Relaxed structures: amorphous Y70Ti30 oxide

A learned potential made each cell by melting and quenching, and DFT then relaxed it at 0 K.

A cell of the glass, with its volume free (O61Ti11Y26), relaxed in r2SCAN+rVV10:
98
Lattice="10.7846 0 0 0 10.7846 0 0 0 10.7846" pbc="T T T"
O 3.679 3.5 0.141
O 8.373 8.158 0.145
Y 7.956 2.113 0.42
Ti 9.424 9.691 0.515
Ti 6.526 9.046 0.649
O 10.163 3.54 0.847
O 7.594 10.551 0.753
O 5.515 5.447 1.04
O 4.905 10.021 0.961
Y 1.657 3.91 1.195
O 5.625 2.076 1.339
O 10.684 8.552 1.32
O 9.86 0.53 1.507
O 1.783 6.161 1.624
Ti 4.916 3.776 1.75
O 1.618 1.698 1.778
O 8.392 5.625 1.847
Y 2.815 8.935 1.835
O 6.824 8.331 2.223
Ti 9.356 4.139 2.448
O 8.281 2.662 2.551
O 3.348 3.862 2.704
Y 8.951 7.623 2.678
O 4.284 7.768 2.735
Y 5.567 0.386 2.8
O 0.393 4.43 3.054
Y 5.91 6.381 3.159
O 3.28 10.714 3.202
Ti 9.281 0.604 3.318
O 5.83 4.139 3.363
Ti 1.972 1.142 3.486
Ti 1.29 6.27 3.468
O 1.858 8.074 3.686
O 9.241 9.528 3.756
O 7.529 0.616 3.884
O 0.587 0.091 4.145
O 10.43 6.812 4.133
O 4.973 1.858 4.544
O 9.833 1.956 4.498
O 8.911 4.402 4.477
O 7.528 7.211 4.471
O 5.473 9.948 4.668
O 2.082 2.326 4.916
Y 7.373 2.793 4.942
Y 3.948 3.985 4.871
O 1.954 5.407 4.935
Y 3.876 8.313 4.933
O 4.587 6.223 5.023
Y 0.276 3.831 5.225
Y 0.38 8.823 5.213
Y 7.586 9.311 5.444
Ti 5.03 0.542 5.808
Y 8.727 6.046 5.908
Ti 10.616 0.888 5.957
O 5.881 4.065 6.191
O 9.102 0.026 6.288
O 2.184 8.081 6.314
O 9.393 8.1 6.362
O 5.74 8.33 6.549
O 3.51 0.026 6.589
O 6.513 1.021 6.69
O 0.955 10.546 6.838
O 10.561 5.204 6.933
O 0.172 2.351 6.989
Y 5.47 6.096 7.039
O 8.272 3 7.233
O 2.78 4.122 7.195
Y 1.74 6.163 7.297
Y 2.26 1.664 7.496
O 7.543 6.355 7.876
Y 8.2 0.69 8.206
Y 6.287 3.218 8.24
O 4.072 7.435 8.273
Y 2.495 9.234 8.347
O 7.489 9.37 8.282
Ti 5.736 8.711 8.378
O 4.139 2.344 8.489
O 0.726 7.796 8.545
Y 9.267 7.965 8.513
Y 9.777 3.853 8.723
O 4.894 4.94 8.943
O 4.731 10.04 8.867
Ti 3.2 3.939 9.089
O 2.283 0.407 9.462
O 6.577 1.433 9.538
O 1.421 3.031 9.497
O 9.48 1.808 9.59
O 2.219 5.56 9.58
O 9.692 6.016 9.741
O 10.045 10.003 9.689
O 7.694 3.912 9.894
O 5.976 7.751 10.117
Y 4.512 1.018 10.233
Y 4.077 6.573 10.381
Y 0.557 1.241 10.539
Y 7.558 5.934 10.481
Y 0.731 7.013 10.594
O 2.631 8.267 10.571

A cell of the glass, with its volume free (O61Ti11Y26), relaxed in r2SCAN+rVV10:
98
Lattice="11.2045 0 0 0 11.2045 0 0 0 11.2045" pbc="T T T"
O 5.069 7.066 0.11
O 10.759 9.267 0.264
O 5.97 10.14 0.733
O 10.693 6.301 0.767
Ti 3.706 3.107 0.964
Y 6.393 1.099 1.087
O 11.11 3.761 1.074
Y 8.384 9.339 1.096
O 2.903 4.717 1.242
O 5.554 3.213 1.407
Ti 11.191 7.938 1.487
O 8.7 3.164 1.837
Ti 9.732 4.927 1.761
O 8.037 5.685 1.801
Y 3.556 6.825 1.759
O 8.158 0.153 2.244
O 2.784 2.334 2.269
O 1.528 7.782 2.433
O 9.844 8.303 2.639
O 4.968 0.384 2.656
O 7.031 8.709 2.69
Ti 5.459 9.805 2.699
Y 1.383 3.984 2.957
Y 6.749 4.198 3.044
O 5.168 5.887 3.071
O 4.167 8.589 3.095
O 10.537 5.133 3.348
Y 9.215 1.75 3.468
O 2.64 5.599 3.904
O 11.19 2.545 3.954
Y 3.724 1.457 4.079
O 4.89 3.371 4.177
Y 8.269 9.997 4.279
O 7.552 2.594 4.443
Y 6.166 7.534 4.523
O 6.029 9.983 4.548
O 10.096 11.187 4.485
Ti 4.357 5.143 4.649
Y 9.965 6.858 4.569
Y 2.383 7.733 4.625
O 1.872 0.521 5.047
O 2.278 3.134 5.042
O 6.494 5.38 5.15
O 8.328 8.015 5.131
O 0.296 8.145 5.163
Ti 0.87 2.079 5.432
O 4.232 6.899 5.563
Y 0.153 10.18 5.835
O 4.613 0.893 5.988
Y 6.134 2.805 6.105
O 2.492 9.358 6.206
O 4.42 4.417 6.524
O 8.196 10.486 6.471
O 6.267 8.097 6.727
O 0.407 3.3 6.846
O 9.97 6.434 6.772
Y 5.952 10.388 6.755
O 1.871 6.656 6.893
Y 2.895 0.232 7.162
O 0.563 0.715 7.193
Y 2.372 4.352 7.182
Y 5.881 5.952 7.379
Y 8.331 8.276 7.455
O 7.08 4.054 7.648
O 9.24 2.361 7.709
Ti 0.252 7.237 7.678
Ti 3.11 8.314 7.654
O 10.543 9.038 7.835
O 6.438 1.36 7.871
O 2.983 2.294 8.098
O 4.202 9.809 8.144
Ti 10.902 2.126 8.215
Y 9.158 4.799 8.249
Y 8.282 0.417 8.47
O 7.734 6.476 8.632
O 4.378 7.231 8.646
O 1.708 8.503 8.706
O 7.139 9.803 8.769
O 11.127 6.187 9.047
O 2.711 4.92 9.217
O 2.209 0.09 9.53
Y 6.404 2.976 9.458
O 10.929 3.485 9.47
O 10.338 0.758 9.584
Y 0.376 10.085 9.609
Ti 2.999 1.696 9.802
O 5.4 4.927 9.828
Ti 3.883 6.103 10.01
Y 5.676 8.971 10.096
O 8.31 4.165 10.264
O 7.684 1.416 10.507
O 4.628 1.828 10.685
Y 1.034 4.995 10.68
O 7.592 8.119 10.831
O 2.173 2.801 10.898
Y 7.139 6.045 10.901
Y 9.57 2.521 11.018
O 2.467 6.793 11.004

A cell of the glass, with its volume free (O61Ti11Y26), relaxed in r2SCAN+rVV10:
98
Lattice="10.8245 0 0 0 10.8245 0 0 0 10.8245" pbc="T T T"
O 9.623 5.277 0.001
Y 10.166 0.803 0.186
Y 3.577 1.465 0.302
Ti 10.67 6.878 0.313
O 8.965 7.754 0.3
O 8.037 10.352 0.306
O 1.732 0.271 0.479
O 6.442 3.04 0.457
O 5.194 5.84 0.506
O 10.708 2.982 0.57
O 4.367 9.664 0.586
Ti 4.701 7.647 0.748
O 3.202 3.58 0.893
O 1.3 5.686 0.92
O 0.979 8.362 1.059
Y 6.856 1.062 1.263
Ti 9.117 3.694 1.42
O 7.701 4.984 1.629
Y 5.235 4.07 1.884
O 8.663 2.015 2.045
Y 1.321 3.767 2.089
Y 8.419 9.049 2.1
O 10.184 10.506 2.137
O 4.931 1.603 2.197
O 4.122 7.414 2.519
Y 1.971 7.013 2.561
Y 1.471 10.396 2.585
O 9.869 7.251 2.716
O 9.963 4.51 2.768
O 7.154 7.355 2.836
Ti 8.455 6.082 3.047
O 6.521 10.519 3.133
O 1.011 1.871 3.235
O 6.132 4.916 3.741
O 3.851 3.456 3.789
O 3.296 0.231 3.903
Ti 5.217 0.672 3.89
O 1.57 5.319 3.934
Y 9.69 0.882 3.995
O 1.563 8.557 3.966
Y 5.426 7.007 4.308
O 8.706 9.545 4.268
O 9.324 2.827 4.717
O 6.146 2.081 4.756
Y 10.325 8.266 4.777
Y 2.423 2.172 4.882
O 8.824 6.116 4.861
Ti 5.228 3.822 4.964
O 0.484 10.541 5.05
Y 10.47 4.523 5.118
O 4.526 5.467 5.636
Y 2.66 9.724 5.644
O 3.658 7.813 5.793
O 5.101 10.582 5.774
O 6.584 7.746 6.023
Y 7.332 9.849 6.004
Y 2.455 5.81 6.06
O 1.456 3.643 6.231
O 8.832 0.624 6.293
Y 7.975 2.638 6.349
O 0.324 6.642 6.383
O 6.541 4.317 6.45
O 4.154 3.096 6.597
O 2.302 0.937 6.731
O 9.513 8.868 6.932
O 9.393 4.272 7.04
Y 7.912 6.007 6.958
Y 10.769 0.035 7.228
Y 4.59 1.117 7.626
Y 4.944 7.867 7.584
O 1.32 8.976 7.553
Ti 5.049 4.701 7.674
Ti 10.736 7.689 7.807
O 6.602 1.877 7.906
Ti 1.794 2.668 7.958
O 3.562 5.878 8.008
O 6.132 6.215 8.313
O 6.581 9.582 8.261
O 0.191 1.932 8.382
O 9.017 7.005 8.576
O 3.972 9.696 8.706
O 1.438 4.199 8.911
O 3.027 1.865 9.065
O 7.726 4.345 9.057
O 4.952 3.806 9.187
Y 10 3.841 9.16
Y 8.458 9.078 9.386
O 10.45 10.051 9.407
Ti 6.91 2.787 9.492
O 0.653 7.224 9.508
Ti 5.41 9.861 9.873
O 8.575 2.091 9.955
Y 1.878 9.191 9.957
O 5.538 0.856 10.078
Y 3.016 5.206 10.112
Y 7.403 6.078 10.421
O 3.286 7.425 10.498
O 6.243 8.166 10.478

A cell of the glass, with its volume free (O61Ti11Y26), relaxed in r2SCAN+rVV10:
98
Lattice="10.9047 0 0 0 10.9047 0 0 0 10.9047" pbc="T T T"
O 1.534 2.146 0.009
O 9.704 3.8 0.105
O 10.02 1.127 0.296
O 2.158 5.826 0.278
O 9.827 6.389 0.309
O 8.041 8.786 0.307
Ti 5.575 3.121 0.369
O 6.604 6.619 0.406
O 6.986 1.687 0.612
O 4.917 8.618 0.616
Y 4.274 6.475 0.685
O 0.079 9.439 0.801
O 2.959 10.839 0.756
Ti 3.051 1.768 1.002
O 5.002 4.59 1.333
Y 8.061 5.163 1.312
Y 8.689 10.646 1.254
Ti 6.734 8.308 1.428
Y 10.767 2.454 1.833
O 4.738 2.154 1.917
Y 0.69 6.038 1.856
O 2.19 8.191 2.045
O 6.572 10.054 2.148
Y 4.106 9.708 2.414
O 2.164 2.402 2.537
Ti 0.733 9.306 2.599
O 10.11 4.519 2.671
O 9.007 1.415 2.785
O 7.284 3.833 2.812
O 7.655 7.314 2.796
Y 6.722 1.659 2.879
O 9.444 9.496 2.99
Y 3.838 3.958 3.141
O 4.833 7.741 3.079
O 0.66 0.211 3.152
O 0.062 7.546 3.321
O 2.096 5.333 3.447
O 4.643 0.337 3.906
Ti 9.239 7.864 3.919
Y 2.868 7.317 4.168
O 2.358 9.501 4.242
Y 8.783 4.215 4.427
Y 9.672 0.111 4.602
O 4.644 5.43 4.574
O 7.285 0.56 4.684
Y 6.164 7.019 4.749
Y 2.386 1.011 4.803
O 3.522 2.966 5.003
O 8.433 6.378 5.006
Ti 5.683 10.633 5.312
O 9.384 2.282 5.455
O 6.892 3.251 5.542
O 9.626 8.667 5.465
Y 1.755 4.737 5.66
O 6.438 9.06 5.684
O 10.477 4.85 5.937
O 1.291 7.11 6.047
O 4.049 7.84 5.998
O 0.589 10.89 6.144
Ti 7.704 1.786 6.268
Y 4.961 4.074 6.327
O 3.828 10.793 6.361
O 1.441 2.767 6.602
Y 2.03 9.132 6.674
O 8.791 10.896 6.704
Y 9.947 6.842 6.786
O 6.18 0.712 6.854
O 5.972 6.001 7.026
O 3.227 5.296 7.242
Y 10.286 3.2 7.305
Ti 4.505 7.094 7.586
Ti 10.344 10.839 7.724
O 4.307 2.558 7.818
Ti 4.517 0.798 7.882
O 8.235 2.369 7.897
Y 7.298 9.685 7.984
O 8.395 7.73 8.324
O 8.98 4.967 8.533
O 2.959 8.121 8.462
O 5.647 8.242 8.505
O 0.462 9.502 8.507
O 0.08 1.419 8.591
Y 2.256 2.601 8.73
O 2.897 0.367 8.847
O 0.772 4.255 8.929
O 0.076 6.757 8.881
Y 2.171 6.101 9.026
Y 6.874 6.168 9.117
O 5.613 10.868 9.134
O 9.04 10.437 9.248
O 4.482 6.131 9.449
Ti 10.242 5.157 9.771
Y 4.125 9.484 9.772
Y 9.835 8.339 9.937
Y 8.463 2.255 10.037
Y 0.88 0.107 10.346
O 4.015 2.657 10.443
O 6.934 4.064 10.352

A cell of the glass, with its volume free (O61Ti11Y26), relaxed in r2SCAN+rVV10:
98
Lattice="10.9826 0 0 0 10.9826 0 0 0 10.9826" pbc="T T T"
O 10.488 4.841 0.028
O 5.817 10.191 0.042
O 8.567 2.503 0.23
O 3.186 3.776 0.17
Ti 1.388 4.094 0.33
Y 7.038 1.095 0.508
Ti 3.882 6.659 0.53
O 1.821 6.427 0.601
Y 10.507 7.054 0.632
Y 8.417 4.42 1.028
O 5.588 7.365 0.973
Y 7.251 9.068 1.405
O 10.594 0.52 1.49
O 3.608 1.187 1.48
Y 3.899 9.749 1.507
Ti 0.305 9.887 1.682
Y 4.628 3.389 2.107
O 6.615 4.726 2.074
O 3.9 5.541 2.077
O 1.124 4.216 2.215
O 9.833 5.78 2.322
O 1.906 10.228 2.338
O 7.959 10.899 2.325
O 10.432 8.348 2.546
O 6.315 2.049 2.568
O 5.604 9.538 2.736
O 9.199 3.215 2.906
O 7.654 7.675 3.037
O 3.368 7.938 2.953
Y 2.034 6.263 3.065
Y 5.682 6.423 3.246
Y 9.581 1.023 3.428
Ti 10.765 4.062 3.442
Ti 9.212 7.071 3.531
O 3.21 2.792 3.673
Y 6.233 0.248 3.833
Y 2.085 0.967 3.874
Y 7.324 3.459 4.183
O 0.272 2.572 4.432
O 5.445 4.437 4.351
O 8.3 5.566 4.397
O 3.856 10.633 4.477
O 0.113 10.783 4.496
O 0.181 5.417 4.629
O 8.035 1.259 4.963
O 3.002 5.825 5
Y 3.621 8.41 5.125
O 5.488 7.392 5.243
O 9.395 7.626 5.354
Y 3.904 3.533 5.513
O 1.416 7.805 5.542
O 5.422 1.746 5.666
O 6.143 10.133 5.881
Ti 9.26 5.684 6.011
Y 10.778 9.273 5.987
O 8.885 3.823 6.145
Ti 4.346 0.291 6.162
O 2.732 1.312 6.161
Ti 1.671 6.038 6.277
Y 7.12 8.145 6.392
Y 0.093 3.11 6.702
O 2.112 4.144 6.771
Y 7.483 0.518 6.947
O 10.85 5.5 7.137
O 8.786 9.691 7.142
O 3.454 9.786 7.186
O 8.04 6.178 7.254
O 2.516 6.617 7.82
O 5.305 3.851 7.865
O 5.257 0.476 8.007
O 0.075 1.384 7.988
Y 1.973 0.418 8.076
Y 7.646 4.078 8.098
O 0.582 9.513 8.111
O 6.384 8.33 8.47
O 7.183 2.029 8.56
O 9.788 3.585 8.669
Y 3.343 4.604 8.711
Ti 5.282 2.174 8.759
O 3.318 2.294 8.827
Ti 10.61 5.155 9.139
Y 9.458 9.177 9.237
Y 4.801 9.653 9.181
Y 1.681 8.058 9.326
O 1.307 4.581 9.404
O 10.651 7.042 9.358
O 7.781 5.088 9.969
O 4.546 5.921 10.019
Y 6.641 6.833 10.022
O 2.931 0.002 10.058
Y 10.122 1.64 10.113
O 8.727 10.934 10.116
O 5.215 2.152 10.59
O 3.478 8.377 10.627
Ti 3.118 1.706 10.815
O 1.197 2.281 10.938
O 8.466 7.873 10.885
O 0.322 9.103 10.981
